Relaxed structures from a DFT study of the reaction Hf-N-H* + AlMe3 → Hf-N-AlMe2* + CH4 (next cycle's ligand exchange; following N-H* + HfCl4 → N-HfCl3* + HCl and then N-HfCl3* + NH3 → N-HfCl2(NH2)* + HCl and then N-HfCl2(NH2)* + NH3 → N-HfCl(NH2)2* + HCl and then N-HfCl(NH2)2* + NH3 → N-Hf(NH2)3* + HCl; the grafted Hf is bonded to one N and two NH2 of the surface) on β-Si3N4(0001) with 6.0 NH2 and 6.0 NH per nm²

They can include metastable forms and reference structures, such as a clean host or a free molecule. Learned potentials proposed many of the starting structures, and made any amorphous part.

A slab (H50HfN72Si45), relaxed in r2SCAN+rVV10 with the first 60 atoms held:
168
Lattice="13.1581 0 0 -6.5791 11.3953 0 0 0 27.5" pbc="T T F"
H 10.907 0.976 6
H 6.859 1.361 6
H 1.971 1.461 6
H 4.328 4.775 6
H 0.28 5.159 6
H 8.55 5.26 6
H -2.251 8.573 6
H 6.859 8.958 6
H 1.971 9.058 6
H 4.546 1.866 6.36
H -0.657 2.727 6.36
H 9.268 3.005 6.359
H -2.033 5.664 6.36
H 5.922 6.525 6.36
H 2.69 6.803 6.359
H 4.546 9.463 6.36
H -0.657 10.323 6.36
H -3.89 10.602 6.359
N 8.772 0 7.197
Si 10.487 0.212 7.197
Si 7.731 1.378 7.197
Si 1.52 2.207 7.197
N -0.203 2.392 7.197
N 4.609 2.426 7.197
N 8.752 2.779 7.197
N 2.193 3.798 7.197
Si 3.908 4.011 7.197
Si 1.152 5.177 7.197
Si 8.099 6.006 7.197
N -1.97 6.225 7.197
N 6.376 6.19 7.197
N 2.173 6.577 7.197
N -4.386 7.597 7.197
Si -2.672 7.809 7.197
Si 7.731 8.975 7.197
Si 1.52 9.804 7.197
N -0.203 9.989 7.197
N 4.609 10.023 7.197
N -4.406 10.375 7.197
N 4.386 0 8.649
N 10.985 1.02 8.649
N 1.97 1.372 8.649
N 6.782 1.406 8.649
Si 5.059 1.591 8.649
Si -1.152 2.42 8.649
Si 9.251 3.586 8.649
N -2.193 3.798 8.649
N 4.406 4.818 8.649
N 0.203 5.205 8.649
N 8.549 5.171 8.649
Si -1.52 5.39 8.649
Si 5.427 6.218 8.649
Si 2.672 7.384 8.649
N 4.386 7.597 8.649
N -2.173 8.617 8.649
N 1.97 8.969 8.649
N 6.782 9.003 8.649
Si 5.059 9.188 8.649
Si -1.152 10.017 8.649
Si -3.908 11.183 8.649
N 8.774 0.003 10.116
Si 10.493 0.206 10.1
Si 7.739 1.389 10.102
Si 1.51 2.207 10.107
N -0.217 2.395 10.101
N 4.615 2.413 10.099
N 8.765 2.791 10.095
N 2.189 3.798 10.126
Si 3.91 3.996 10.101
Si 1.156 5.188 10.103
Si 8.083 6.004 10.098
N -1.958 6.22 10.103
N 6.357 6.178 10.096
N 2.181 6.586 10.095
N 8.771 7.591 10.113
Si -2.671 7.805 10.094
Si 7.734 8.976 10.092
Si 1.505 9.809 10.09
N -0.22 9.986 10.109
N 4.614 10.012 10.091
N -4.404 10.382 10.096
N 8.533 5.172 11.549
N -2.214 8.633 11.544
N 1.997 8.983 11.527
N 6.77 8.95 11.524
Si 5.064 9.167 11.536
N 10.997 1.01 11.553
N 1.968 1.383 11.568
N 6.795 1.407 11.555
Si 5.075 1.574 11.555
Si -1.157 2.418 11.569
Si 9.254 3.603 11.554
N 4.401 4.792 11.559
N 0.218 5.233 11.564
Si -1.499 5.41 11.575
Si 5.41 6.192 11.556
Si 2.666 7.399 11.553
Si -1.144 10.008 11.607
Si -3.911 11.189 11.555
N -2.195 11.392 11.635
N -2.185 3.817 11.668
N 4.382 7.582 11.654
N 4.579 2.448 12.944
N 8.75 2.732 12.93
N 6.403 6.177 12.948
Si 1.497 9.829 12.948
N 4.589 10.058 12.919
N -4.482 10.341 12.93
Si 10.474 0.226 13.007
Si 7.728 1.362 13.017
Si 1.539 2.22 13.024
N -0.158 2.428 12.965
Si 3.901 4.015 13.026
Si 1.151 5.175 13.023
Si 8.1 5.991 13.007
N -1.995 6.302 12.972
N 2.167 6.554 12.958
Si -2.729 7.841 12.974
Si 7.688 8.952 12.987
N -0.182 9.94 12.997
N 8.732 7.587 13.122
N 2.197 11.392 13.115
N 2.197 3.81 13.152
H 9.495 2.694 13.623
H -0.49 3.137 13.62
H 2.938 6.481 13.622
H 6.052 6.834 13.64
H 4.462 1.824 13.735
H -2.403 5.663 13.655
H 4.38 9.43 13.684
H -4.702 11.018 13.675
H -2.993 9.676 14.174
N 10.875 1.093 14.438
N 1.893 1.285 14.447
N 4.323 4.903 14.448
N 0.163 5.089 14.441
N 8.689 5.195 14.424
N -2.391 8.865 14.38
N 6.724 8.916 14.43
N 6.815 1.302 14.468
N 1.768 9.098 14.515
H 11.833 1.338 14.63
H 8.395 4.239 14.573
H 5.303 5.076 14.619
H -0.394 5.911 14.633
H 1.685 8.088 14.561
H 6.198 9.754 14.635
H 6.204 2.074 14.687
H 2.836 1.055 14.761
H 2.541 9.419 15.08
H 1.332 1.539 15.249
H -2.808 8.435 15.202
H 7.255 8.635 15.244
Hf -0.488 9.932 15.155
H 10.336 0.892 15.267
H 7.316 0.971 15.297
H 3.851 4.588 15.285
H 0.697 4.843 15.265
H 8.615 5.736 15.275
N -2.035 11.274 15.759
H -1.181 7.349 16.12
H 4.845 0.712 16.254
N -0.614 8.173 16.258
H -2.807 10.895 16.302
N 0.782 10.793 16.637
H 1.672 10.404 16.923
H -0.003 8.006 17.047
H 0.37 11.205 17.466

A slab (AlC2H55HfN72Si45), relaxed in r2SCAN+rVV10 with the first 60 atoms held:
176
Lattice="13.1581 0 0 -6.5791 11.3953 0 0 0 27.5" pbc="T T F"
H 10.907 0.976 6
H 6.859 1.361 6
H 1.971 1.461 6
H 4.328 4.775 6
H 0.28 5.159 6
H 8.55 5.26 6
H -2.251 8.573 6
H 6.859 8.958 6
H 1.971 9.058 6
H 4.546 1.866 6.36
H -0.657 2.727 6.36
H 9.268 3.005 6.359
H -2.033 5.664 6.36
H 5.922 6.525 6.36
H 2.69 6.803 6.359
H 4.546 9.463 6.36
H -0.657 10.323 6.36
H -3.89 10.602 6.359
N 8.772 0 7.197
Si 10.487 0.212 7.197
Si 7.731 1.378 7.197
Si 1.52 2.207 7.197
N -0.203 2.392 7.197
N 4.609 2.426 7.197
N 8.752 2.779 7.197
N 2.193 3.798 7.197
Si 3.908 4.011 7.197
Si 1.152 5.177 7.197
Si 8.099 6.006 7.197
N -1.97 6.225 7.197
N 6.376 6.19 7.197
N 2.173 6.577 7.197
N -4.386 7.597 7.197
Si -2.672 7.809 7.197
Si 7.731 8.975 7.197
Si 1.52 9.804 7.197
N -0.203 9.989 7.197
N 4.609 10.023 7.197
N -4.406 10.375 7.197
N 4.386 0 8.649
N 10.985 1.02 8.649
N 1.97 1.372 8.649
N 6.782 1.406 8.649
Si 5.059 1.591 8.649
Si -1.152 2.42 8.649
Si 9.251 3.586 8.649
N -2.193 3.798 8.649
N 4.406 4.818 8.649
N 0.203 5.205 8.649
N 8.549 5.171 8.649
Si -1.52 5.39 8.649
Si 5.427 6.218 8.649
Si 2.672 7.384 8.649
N 4.386 7.597 8.649
N -2.173 8.617 8.649
N 1.97 8.969 8.649
N 6.782 9.003 8.649
Si 5.059 9.188 8.649
Si -1.152 10.017 8.649
Si -3.908 11.183 8.649
Si 10.49 0.196 10.1
Si 7.737 1.386 10.093
Si 1.503 2.208 10.104
N -0.222 2.392 10.096
N 4.613 2.419 10.089
N 8.753 2.793 10.094
N 2.191 3.799 10.131
Si 3.912 4.002 10.102
Si 1.159 5.188 10.101
Si 8.089 6.006 10.104
N -1.963 6.212 10.094
N 6.363 6.19 10.095
N 2.188 6.585 10.096
N -4.381 7.596 10.133
Si -2.659 7.804 10.104
Si 7.741 8.985 10.103
Si 1.5 9.803 10.096
N -0.222 9.993 10.101
N 4.624 10.008 10.099
N -4.403 10.39 10.099
N 2.192 11.393 10.117
N 6.782 1.415 11.536
Si 5.064 1.585 11.545
Si -1.509 5.368 11.545
N 1.973 8.969 11.54
N 4.373 0.011 11.622
N 10.985 0.993 11.555
N 1.941 1.38 11.564
Si -1.177 2.4 11.551
Si 9.229 3.593 11.562
N 10.95 3.788 11.644
N 4.416 4.798 11.56
N 0.212 5.22 11.556
N 8.531 5.176 11.563
Si 5.425 6.202 11.561
Si 2.676 7.398 11.555
N -2.163 8.611 11.56
N 6.811 9.015 11.565
Si 5.089 9.179 11.555
Si -1.146 10.029 11.597
Si -3.912 11.205 11.557
N 4.396 7.592 11.656
N -0.182 2.418 12.934
N 4.551 2.441 12.938
N 8.723 2.708 12.942
N -2.023 6.225 12.93
N 6.432 6.227 12.944
N 2.176 6.531 12.948
N 4.584 10.051 12.937
Si 10.474 0.218 13.021
Si 7.714 1.32 12.984
Si 1.508 2.22 13.018
Si 3.894 4.02 13.02
Si 1.142 5.163 13.019
Si 8.125 6.015 13.026
Si -2.665 7.804 12.99
Si 7.738 8.973 13.034
Si 1.476 9.814 12.967
N -0.184 10.06 12.971
N -4.386 10.333 12.954
N 2.199 11.371 13.13
N 2.189 3.801 13.172
N -4.367 7.609 13.187
H 4.118 1.804 13.605
H 9.484 2.651 13.62
H -0.532 3.072 13.632
H -2.496 5.598 13.584
H 2.946 6.446 13.614
H 6.084 6.897 13.629
H 4.362 9.419 13.696
H -3.746 10.484 13.734
N 10.857 1.099 14.448
N 6.717 1.233 14.416
N 4.334 4.927 14.424
N 0.144 5.074 14.425
N 8.702 5.188 14.428
N 6.74 8.914 14.443
N 2.005 1.422 14.466
H 5.99 1.939 14.457
H -0.614 5.729 14.523
H 1.611 8.001 14.453
N -2.001 8.492 14.49
N 1.661 9.014 14.519
H 8.395 4.236 14.568
H 5.316 5.127 14.55
H 6.166 9.727 14.613
H 1.633 0.5 14.652
H 11.816 1.311 14.674
H -1.417 7.754 14.874
H 2.431 9.285 15.116
Hf -0.551 10.374 15.102
H 7.312 1.27 15.246
H -2.751 8.63 15.165
H 10.308 0.856 15.264
H 1.919 2.002 15.291
H 3.923 4.587 15.283
H 0.62 4.903 15.298
H 8.649 5.722 15.285
H 7.245 8.673 15.287
H 3.761 0.616 15.366
N -2.23 11.251 15.683
H -4.231 8.366 16.485
N 0.964 11.068 16.478
H 1.575 10.39 16.92
H -1.35 8.18 17.029
N -1.067 9.154 16.997
H -5.134 9.76 17.072
H 7.222 0.273 17.234
C -4.222 9.172 17.233
Al -2.601 10.349 17.278
H -0.341 9.262 17.695
H -4.349 8.676 18.203
C 4.119 0.022 18.931
H 5.064 0.572 18.996
H 3.322 0.772 19.001
H -2.536 10.806 19.837

A slab (AlC2H55HfN72Si45), relaxed in r2SCAN+rVV10 with the first 60 atoms held:
176
Lattice="13.1581 0 0 -6.5791 11.3953 0 0 0 27.5" pbc="T T F"
H 10.907 0.976 6
H 6.859 1.361 6
H 1.971 1.461 6
H 4.328 4.775 6
H 0.28 5.159 6
H 8.55 5.26 6
H -2.251 8.573 6
H 6.859 8.958 6
H 1.971 9.058 6
H 4.546 1.866 6.36
H -0.657 2.727 6.36
H 9.268 3.005 6.359
H -2.033 5.664 6.36
H 5.922 6.525 6.36
H 2.69 6.803 6.359
H 4.546 9.463 6.36
H -0.657 10.323 6.36
H -3.89 10.602 6.359
N 8.772 0 7.197
Si 10.487 0.212 7.197
Si 7.731 1.378 7.197
Si 1.52 2.207 7.197
N -0.203 2.392 7.197
N 4.609 2.426 7.197
N 8.752 2.779 7.197
N 2.193 3.798 7.197
Si 3.908 4.011 7.197
Si 1.152 5.177 7.197
Si 8.099 6.006 7.197
N -1.97 6.225 7.197
N 6.376 6.19 7.197
N 2.173 6.577 7.197
N -4.386 7.597 7.197
Si -2.672 7.809 7.197
Si 7.731 8.975 7.197
Si 1.52 9.804 7.197
N -0.203 9.989 7.197
N 4.609 10.023 7.197
N -4.406 10.375 7.197
N 4.386 0 8.649
N 10.985 1.02 8.649
N 1.97 1.372 8.649
N 6.782 1.406 8.649
Si 5.059 1.591 8.649
Si -1.152 2.42 8.649
Si 9.251 3.586 8.649
N -2.193 3.798 8.649
N 4.406 4.818 8.649
N 0.203 5.205 8.649
N 8.549 5.171 8.649
Si -1.52 5.39 8.649
Si 5.427 6.218 8.649
Si 2.672 7.384 8.649
N 4.386 7.597 8.649
N -2.173 8.617 8.649
N 1.97 8.969 8.649
N 6.782 9.003 8.649
Si 5.059 9.188 8.649
Si -1.152 10.017 8.649
Si -3.908 11.183 8.649
Si 10.491 0.196 10.1
Si 7.737 1.386 10.093
Si 1.503 2.208 10.103
N -0.222 2.393 10.096
N 4.613 2.418 10.09
N 8.753 2.792 10.094
N 2.192 3.799 10.131
Si 3.912 4.001 10.102
Si 1.159 5.188 10.101
Si 8.088 6.006 10.103
N -1.962 6.212 10.094
N 6.363 6.19 10.096
N 2.188 6.585 10.096
N -4.381 7.597 10.133
Si -2.66 7.804 10.103
Si 7.741 8.986 10.103
Si 1.5 9.804 10.096
N -0.222 9.993 10.101
N 4.623 10.007 10.099
N -4.402 10.39 10.099
N 2.192 11.393 10.119
N 6.782 1.414 11.536
Si 5.065 1.585 11.545
Si -1.509 5.369 11.545
N 1.973 8.969 11.54
N 4.374 0.01 11.624
N 10.985 0.993 11.555
N 1.942 1.38 11.564
Si -1.177 2.4 11.551
Si 9.229 3.594 11.563
N 10.95 3.789 11.645
N 4.416 4.798 11.56
N 0.212 5.22 11.556
N 8.53 5.176 11.562
Si 5.425 6.202 11.561
Si 2.676 7.398 11.555
N -2.162 8.611 11.559
N 6.811 9.015 11.565
Si 5.089 9.179 11.556
Si -1.145 10.029 11.596
Si -3.912 11.205 11.557
N 4.396 7.592 11.656
N -0.182 2.417 12.934
N 4.553 2.442 12.939
N 8.722 2.71 12.942
N -2.022 6.227 12.931
N 6.432 6.225 12.944
N 2.175 6.531 12.949
N 4.584 10.051 12.938
Si 10.473 0.219 13.02
Si 7.714 1.321 12.984
Si 1.508 2.22 13.016
Si 3.895 4.019 13.02
Si 1.142 5.163 13.019
Si 8.125 6.015 13.026
Si -2.666 7.805 12.989
Si 7.738 8.973 13.034
Si 1.476 9.815 12.967
N -0.184 10.06 12.971
N -4.388 10.333 12.954
N 2.198 11.372 13.128
N 2.19 3.801 13.171
N -4.368 7.609 13.186
H 4.125 1.804 13.608
H 9.482 2.652 13.621
H -0.532 3.072 13.632
H -2.494 5.6 13.585
H 2.947 6.445 13.613
H 6.084 6.894 13.63
H 4.348 9.417 13.692
H -3.754 10.491 13.737
N 10.855 1.1 14.449
N 6.718 1.232 14.418
N 4.333 4.926 14.424
N 0.144 5.07 14.424
N 8.703 5.19 14.428
N 6.742 8.912 14.444
N 2.005 1.423 14.467
H 5.994 1.94 14.468
H -0.611 5.728 14.528
H 1.626 8.003 14.457
N -2.004 8.497 14.488
N 1.666 9.017 14.519
H 8.394 4.24 14.574
H 5.315 5.124 14.557
H 6.16 9.721 14.613
H 1.619 0.509 14.66
H 11.813 1.312 14.676
H -1.42 7.759 14.874
H 2.428 9.301 15.121
Hf -0.551 10.371 15.103
H 7.317 1.262 15.247
H -2.753 8.638 15.162
H 10.305 0.855 15.263
H 1.929 2.012 15.286
H 3.915 4.59 15.282
H 0.619 4.888 15.296
H 8.656 5.728 15.284
H 7.247 8.674 15.289
H 3.76 0.608 15.39
N -2.224 11.246 15.702
H -4.22 8.359 16.502
N 0.967 11.064 16.477
H 1.575 10.385 16.924
H -1.338 8.162 17.014
N -1.052 9.135 16.989
H -5.117 9.763 17.073
H 7.223 0.27 17.232
C -4.212 9.168 17.247
Al -2.581 10.331 17.295
H -0.323 9.236 17.684
H -4.352 8.679 18.218
H 5.132 0.506 19.025
C -2.4 11.364 18.967
H 3.393 0.725 19.072
H -2.464 10.73 19.858

A slab (AlC2H55HfN72Si45), relaxed in r2SCAN+rVV10 with the first 60 atoms held:
176
Lattice="13.1581 0 0 -6.5791 11.3953 0 0 0 27.5" pbc="T T F"
H 10.907 0.976 6
H 6.859 1.361 6
H 1.971 1.461 6
H 4.328 4.775 6
H 0.28 5.159 6
H 8.55 5.26 6
H -2.251 8.573 6
H 6.859 8.958 6
H 1.971 9.058 6
H 4.546 1.866 6.36
H -0.657 2.727 6.36
H 9.268 3.005 6.359
H -2.033 5.664 6.36
H 5.922 6.525 6.36
H 2.69 6.803 6.359
H 4.546 9.463 6.36
H -0.657 10.323 6.36
H -3.89 10.602 6.359
N 8.772 0 7.197
Si 10.487 0.212 7.197
Si 7.731 1.378 7.197
Si 1.52 2.207 7.197
N -0.203 2.392 7.197
N 4.609 2.426 7.197
N 8.752 2.779 7.197
N 2.193 3.798 7.197
Si 3.908 4.011 7.197
Si 1.152 5.177 7.197
Si 8.099 6.006 7.197
N -1.97 6.225 7.197
N 6.376 6.19 7.197
N 2.173 6.577 7.197
N -4.386 7.597 7.197
Si -2.672 7.809 7.197
Si 7.731 8.975 7.197
Si 1.52 9.804 7.197
N -0.203 9.989 7.197
N 4.609 10.023 7.197
N -4.406 10.375 7.197
N 4.386 0 8.649
N 10.985 1.02 8.649
N 1.97 1.372 8.649
N 6.782 1.406 8.649
Si 5.059 1.591 8.649
Si -1.152 2.42 8.649
Si 9.251 3.586 8.649
N -2.193 3.798 8.649
N 4.406 4.818 8.649
N 0.203 5.205 8.649
N 8.549 5.171 8.649
Si -1.52 5.39 8.649
Si 5.427 6.218 8.649
Si 2.672 7.384 8.649
N 4.386 7.597 8.649
N -2.173 8.617 8.649
N 1.97 8.969 8.649
N 6.782 9.003 8.649
Si 5.059 9.188 8.649
Si -1.152 10.017 8.649
Si -3.908 11.183 8.649
N 8.772 0 10.116
Si 10.492 0.199 10.097
Si 7.738 1.386 10.092
Si 1.506 2.21 10.105
N -0.219 2.399 10.092
N 4.616 2.414 10.096
N 8.755 2.792 10.098
N 2.193 3.8 10.122
Si 3.911 3.999 10.102
Si 1.159 5.188 10.104
Si 8.085 6.006 10.102
N -1.959 6.214 10.099
N 6.36 6.188 10.096
N 2.184 6.588 10.098
N -4.383 7.594 10.124
Si -2.662 7.801 10.099
Si 7.743 8.983 10.098
Si 1.503 9.804 10.095
N -0.221 9.988 10.107
N 4.62 10.009 10.097
N -4.404 10.391 10.096
N 10.992 1.006 11.544
N 6.785 1.398 11.543
Si -1.169 2.416 11.547
N 1.991 8.981 11.539
Si 5.084 9.172 11.547
N 4.378 0 11.644
N 1.948 1.387 11.565
Si 5.063 1.579 11.551
Si 9.235 3.6 11.564
N 4.415 4.789 11.56
N 0.219 5.215 11.56
N 8.525 5.172 11.558
Si -1.499 5.387 11.562
Si 5.418 6.194 11.559
Si 2.67 7.398 11.56
N -2.184 8.614 11.552
N 6.802 9.003 11.552
Si -1.147 10.008 11.603
Si -3.917 11.209 11.551
N 10.953 3.802 11.655
N 4.392 7.588 11.657
N -0.18 2.416 12.929
N 6.419 6.2 12.944
N -1.992 6.27 12.942
N 4.612 10.058 12.932
N -4.41 10.322 12.933
Si 10.503 0.224 13.004
Si 7.738 1.316 12.971
Si 1.509 2.224 13.039
N 4.57 2.437 12.956
N 8.719 2.719 12.951
Si 3.896 4.021 13.028
Si 1.144 5.168 13.034
Si 8.113 5.998 13.023
N 2.154 6.554 12.957
Si -2.701 7.816 12.984
Si 7.722 8.958 13.016
Si 1.503 9.823 12.967
N -0.176 9.994 12.99
N 2.228 11.383 13.105
N 2.197 3.801 13.153
N 8.758 7.591 13.156
H 4.192 1.783 13.639
H 9.483 2.67 13.625
H -0.533 3.061 13.634
H 2.902 6.502 13.649
H 6.05 6.834 13.647
H -2.347 5.64 13.66
H 4.422 9.431 13.703
H -3.754 10.47 13.692
N 10.903 1.103 14.434
N 6.777 1.159 14.443
H 5.966 1.775 14.442
N 4.325 4.928 14.432
N 8.689 5.187 14.432
N 1.818 1.451 14.535
N 0.17 5.068 14.452
N -2.209 8.624 14.467
N 6.758 8.916 14.455
H 1.523 0.488 14.611
H 11.868 1.337 14.616
H 8.369 4.247 14.601
H 5.313 5.08 14.584
N 1.776 9.17 14.561
H -0.357 5.878 14.745
H 1.587 8.182 14.694
H 6.235 9.745 14.695
H -1.584 8.003 15.004
H 2.669 1.589 15.061
H -3.008 8.786 15.071
H 2.605 9.438 15.072
Hf -0.591 10.273 15.1
H 7.35 1.466 15.223
H 0.649 4.655 15.242
H 10.424 0.816 15.276
H 3.904 4.572 15.282
H 8.69 5.737 15.279
H 7.23 8.546 15.268
H -3.229 11.028 15.706
N -2.237 11.217 15.751
H 5.598 3.05 16.365
N -0.349 8.542 16.364
H 0.55 8.35 16.789
H 7.52 0.62 17.034
N 0.203 11.321 16.993
H 4.026 3.042 17.145
H -1.042 8.365 17.085
C 5.045 2.638 17.217
Al 4.982 0.652 17.313
H 0.441 10.624 17.689
H 5.478 3.084 18.12
H -2.272 10.221 19.032
C -2.362 11.312 18.979
H 3.149 0.144 19.071
H 4.693 0.318 19.88

A slab (AlC2H55HfN72Si45), relaxed in r2SCAN+rVV10 with the first 60 atoms held:
176
Lattice="13.1581 0 0 -6.5791 11.3953 0 0 0 27.5" pbc="T T F"
H 10.907 0.976 6
H 6.859 1.361 6
H 1.971 1.461 6
H 4.328 4.775 6
H 0.28 5.159 6
H 8.55 5.26 6
H -2.251 8.573 6
H 6.859 8.958 6
H 1.971 9.058 6
H 4.546 1.866 6.36
H -0.657 2.727 6.36
H 9.268 3.005 6.359
H -2.033 5.664 6.36
H 5.922 6.525 6.36
H 2.69 6.803 6.359
H 4.546 9.463 6.36
H -0.657 10.323 6.36
H -3.89 10.602 6.359
N 8.772 0 7.197
Si 10.487 0.212 7.197
Si 7.731 1.378 7.197
Si 1.52 2.207 7.197
N -0.203 2.392 7.197
N 4.609 2.426 7.197
N 8.752 2.779 7.197
N 2.193 3.798 7.197
Si 3.908 4.011 7.197
Si 1.152 5.177 7.197
Si 8.099 6.006 7.197
N -1.97 6.225 7.197
N 6.376 6.19 7.197
N 2.173 6.577 7.197
N -4.386 7.597 7.197
Si -2.672 7.809 7.197
Si 7.731 8.975 7.197
Si 1.52 9.804 7.197
N -0.203 9.989 7.197
N 4.609 10.023 7.197
N -4.406 10.375 7.197
N 4.386 0 8.649
N 10.985 1.02 8.649
N 1.97 1.372 8.649
N 6.782 1.406 8.649
Si 5.059 1.591 8.649
Si -1.152 2.42 8.649
Si 9.251 3.586 8.649
N -2.193 3.798 8.649
N 4.406 4.818 8.649
N 0.203 5.205 8.649
N 8.549 5.171 8.649
Si -1.52 5.39 8.649
Si 5.427 6.218 8.649
Si 2.672 7.384 8.649
N 4.386 7.597 8.649
N -2.173 8.617 8.649
N 1.97 8.969 8.649
N 6.782 9.003 8.649
Si 5.059 9.188 8.649
Si -1.152 10.017 8.649
Si -3.908 11.183 8.649
N 8.773 0.001 10.116
Si 10.492 0.2 10.097
Si 7.737 1.387 10.093
Si 1.506 2.211 10.1
N -0.219 2.402 10.092
N 4.615 2.413 10.097
N 8.755 2.792 10.098
N 2.193 3.8 10.128
Si 3.913 3.998 10.104
Si 1.158 5.189 10.105
Si 8.086 6.005 10.102
N -1.959 6.214 10.098
N 6.36 6.186 10.096
N 2.185 6.587 10.097
N -4.382 7.593 10.122
Si -2.662 7.803 10.101
Si 7.742 8.981 10.097
Si 1.503 9.805 10.094
N -0.221 9.991 10.107
N 4.62 10.01 10.096
N -4.404 10.389 10.096
N 11 1.006 11.544
N 6.785 1.402 11.545
Si -1.17 2.421 11.547
N 1.994 8.98 11.535
N 6.8 9 11.548
Si 5.084 9.172 11.545
N 4.378 -0.001 11.646
N 1.948 1.383 11.558
Si 5.063 1.579 11.557
Si 9.234 3.601 11.563
N 4.413 4.79 11.563
N 0.218 5.219 11.562
N 8.525 5.173 11.557
Si -1.502 5.392 11.563
Si 5.418 6.194 11.56
Si 2.673 7.399 11.557
N -2.185 8.616 11.552
Si -1.144 10.008 11.606
Si -3.914 11.203 11.552
N 10.953 3.806 11.655
N 4.393 7.588 11.655
N -0.177 2.433 12.933
N 8.723 2.719 12.949
N 6.418 6.2 12.944
N -1.998 6.272 12.945
N 4.616 10.057 12.932
N -4.428 10.33 12.933
Si 10.504 0.223 13.002
Si 7.742 1.316 12.974
Si 1.515 2.224 13.012
N 4.562 2.433 12.96
Si 3.901 4.019 13.033
Si 1.146 5.174 13.032
Si 8.112 6 13.022
N 2.164 6.55 12.955
Si -2.703 7.823 12.989
Si 7.717 8.958 13.015
Si 1.506 9.823 12.965
N -0.168 9.999 12.987
N 8.755 7.594 13.149
N 2.233 11.382 13.099
N 2.194 3.801 13.172
H 4.13 1.798 13.632
H 9.488 2.67 13.623
H -0.513 3.113 13.614
H 2.915 6.497 13.644
H 6.055 6.842 13.645
H -2.376 5.642 13.651
H 4.4 9.426 13.694
H -3.808 10.504 13.717
N 10.901 1.109 14.428
N 6.79 1.156 14.446
H 5.956 1.739 14.441
N 4.334 4.925 14.437
N 8.692 5.191 14.429
N 1.989 1.39 14.452
N 0.165 5.085 14.451
N -2.212 8.638 14.46
N 6.753 8.907 14.454
H 11.863 1.366 14.594
H 8.373 4.25 14.6
H 5.323 5.087 14.569
N 1.785 9.161 14.553
H 1.483 0.541 14.668
H -0.405 5.887 14.681
H 1.596 8.173 14.683
H 6.213 9.728 14.685
H -1.618 8.02 15.035
H -2.998 8.892 15.049
H 2.605 9.432 15.075
Hf -0.573 10.265 15.109
H 7.346 1.483 15.23
H 10.435 0.82 15.276
H 2.047 1.981 15.27
H 3.941 4.55 15.291
H 0.683 4.795 15.27
H 8.694 5.741 15.277
H 7.241 8.561 15.269
H 3.527 0.172 15.423
N -2.165 11.235 15.78
H 5.66 3.027 16.395
N -0.363 8.518 16.371
H 0.54 8.304 16.778
H 7.6 0.565 17.024
N 0.286 11.261 17.002
H -1.04 8.387 17.118
C 5.156 2.61 17.275
H 4.138 3.024 17.269
Al 5.079 0.619 17.351
H 0.548 10.563 17.688
H 5.644 3.043 18.156
C -2.219 11.286 19.04
H -2.152 10.192 19.082
H 3.301 0.138 19.175
H 4.879 0.274 19.926
